Relaxed structures: BaBe2P2

In BaBe2P2, every P atom was replaced by As or Sb. Each began in the structure of BaBe2P2, and the atoms and the lattice relaxed within its symmetry.

BaBe2P2 (I4/mmm), relaxed in PBEsol (VASP):
{"group": "I4/mmm", "cell": {"a": 3.713, "c": 12.635}, "sites": [["Ba", "2a", 0, 0, 0], ["Be", "4d", 0, 0.5, 0.25], ["P", "4e", 0, 0, 0.3483]]}

BaBe2As2 (I4/mmm), relaxed in PBEsol (VASP):
{"group": "I4/mmm", "cell": {"a": 3.836, "c": 13.014}, "sites": [["As", "4e", 0, 0, 0.3513], ["Ba", "2a", 0, 0, 0], ["Be", "4d", 0, 0.5, 0.25]]}

BaBe2Sb2 (I4/mmm), relaxed in PBEsol (VASP):
{"group": "I4/mmm", "cell": {"a": 4.096, "c": 14.007}, "sites": [["Ba", "2a", 0, 0, 0], ["Be", "4d", 0, 0.5, 0.25], ["Sb", "4e", 0, 0, 0.3552]]}

BaBe2As2 (I4/mmm), held on the lattice of BaBe2P2, relaxed in r2SCAN (VASP):
{"group": "I4/mmm", "cell": {"a": 3.75, "c": 12.87}, "sites": [["As", "4e", 0, 0, 0.3514], ["Ba", "2a", 0, 0, 0], ["Be", "4d", 0, 0.5, 0.25]]}

BaBe2As2 (I4/mmm), held on the lattice of BaBe2P2, relaxed in PBEsol (VASP):
{"group": "I4/mmm", "cell": {"a": 3.714, "c": 12.631}, "sites": [["As", "4e", 0, 0, 0.3538], ["Ba", "2a", 0, 0, 0], ["Be", "4d", 0, 0.5, 0.25]]}
